Relaxed structures: V(110) on Ti-ended Ti2GaC(0001) (211 MAX structure)

The metal film is strained to fit the substrate, and the learned potential PET-MAD placed it. DFT then relaxed the substrate's upper half and the film's two nearest planes, with the rest of the film rigid.

The substrate's slab alone (16 C, 16 Ga and 32 Ti atoms), relaxed in r2SCAN+rVV10:
64
Lattice="4.5918 2.6511 0 -6.1224 10.6042 0 0 0 30.7842" pbc="T T F"
Ga 1.53 0.884 5.5
Ga -0.001 3.535 5.5
Ga 3.06 3.535 5.5
Ga -1.532 6.186 5.5
Ga 1.53 6.186 5.5
Ga -3.062 8.837 5.5
Ga -0.001 8.837 5.5
Ga -1.531 11.488 5.5
Ti 0 1.768 7.637
Ti 3.062 1.768 7.637
Ti -1.53 4.419 7.637
Ti 1.531 4.419 7.637
Ti -3.061 7.07 7.637
Ti 0 7.07 7.637
Ti -4.591 9.721 7.637
Ti -1.53 9.721 7.637
C 0 0 8.8
C -1.53 2.651 8.8
C 1.531 2.651 8.8
C -3.061 5.302 8.8
C 0 5.302 8.8
C -4.592 7.953 8.8
C -1.53 7.953 8.8
C -3.061 10.604 8.8
Ti 1.531 0.884 9.931
Ti 0 3.535 9.931
Ti 3.061 3.535 9.931
Ti -1.531 6.186 9.931
Ti 1.531 6.186 9.931
Ti -3.061 8.837 9.931
Ti 0 8.837 9.931
Ti -1.531 11.488 9.931
Ga 0 1.767 12.116
Ga 3.061 1.767 12.116
Ga -1.531 4.418 12.116
Ga 1.531 4.418 12.116
Ga -3.061 7.07 12.116
Ga 0 7.07 12.116
Ga -4.592 9.72 12.116
Ga -1.531 9.72 12.116
Ti 1.53 0.884 14.291
Ti -0.001 3.535 14.291
Ti 3.06 3.535 14.291
Ti -1.532 6.186 14.291
Ti 1.53 6.186 14.291
Ti -3.062 8.837 14.291
Ti -0.001 8.837 14.291
Ti -1.532 11.488 14.291
C 1.529 2.652 15.458
C 4.591 2.652 15.458
C -0.001 5.303 15.458
C 3.06 5.303 15.458
C -1.532 7.954 15.458
C 1.529 7.954 15.458
C -3.062 10.605 15.458
C -0.001 10.605 15.458
Ti -0.001 1.768 16.573
Ti 3.061 1.768 16.573
Ti -1.531 4.419 16.573
Ti 1.53 4.419 16.573
Ti -3.062 7.07 16.573
Ti -0.001 7.07 16.573
Ti -4.593 9.721 16.573
Ti -1.531 9.721 16.573

The strained film alone (40 V atoms), relaxed in r2SCAN+rVV10:
40
Lattice="4.5918 2.6511 0 -6.1224 10.6042 0 0 0 30.7842" pbc="T T F"
V 1.507 2.32 19.098
V 3.803 3.646 19.098
V -0.635 3.911 19.098
V 1.661 5.237 19.098
V -2.778 5.502 19.098
V -0.482 6.827 19.098
V -2.625 8.418 19.098
V -0.329 9.743 19.098
V -4.768 10.009 19.098
V -2.472 11.334 19.098
V 1.431 0.864 21.009
V 3.727 2.19 21.009
V -0.712 2.455 21.009
V 1.584 3.78 21.009
V -0.559 5.371 21.009
V 1.737 6.696 21.009
V -2.701 6.961 21.009
V -0.406 8.287 21.009
V -4.844 8.552 21.009
V -2.548 9.878 21.009
V 1.51 2.324 23.056
V 3.806 3.65 23.056
V -0.633 3.915 23.056
V 1.663 5.241 23.056
V -2.775 5.506 23.056
V -0.48 6.831 23.056
V -2.622 8.422 23.056
V -0.327 9.747 23.056
V -4.765 10.013 23.056
V -2.469 11.338 23.056
V 1.434 0.866 25.16
V 3.729 2.192 25.16
V -0.709 2.457 25.16
V 1.587 3.783 25.16
V -0.556 5.373 25.16
V 1.74 6.699 25.16
V -2.699 6.964 25.16
V -0.403 8.289 25.16
V -4.842 8.554 25.16
V -2.546 9.88 25.16
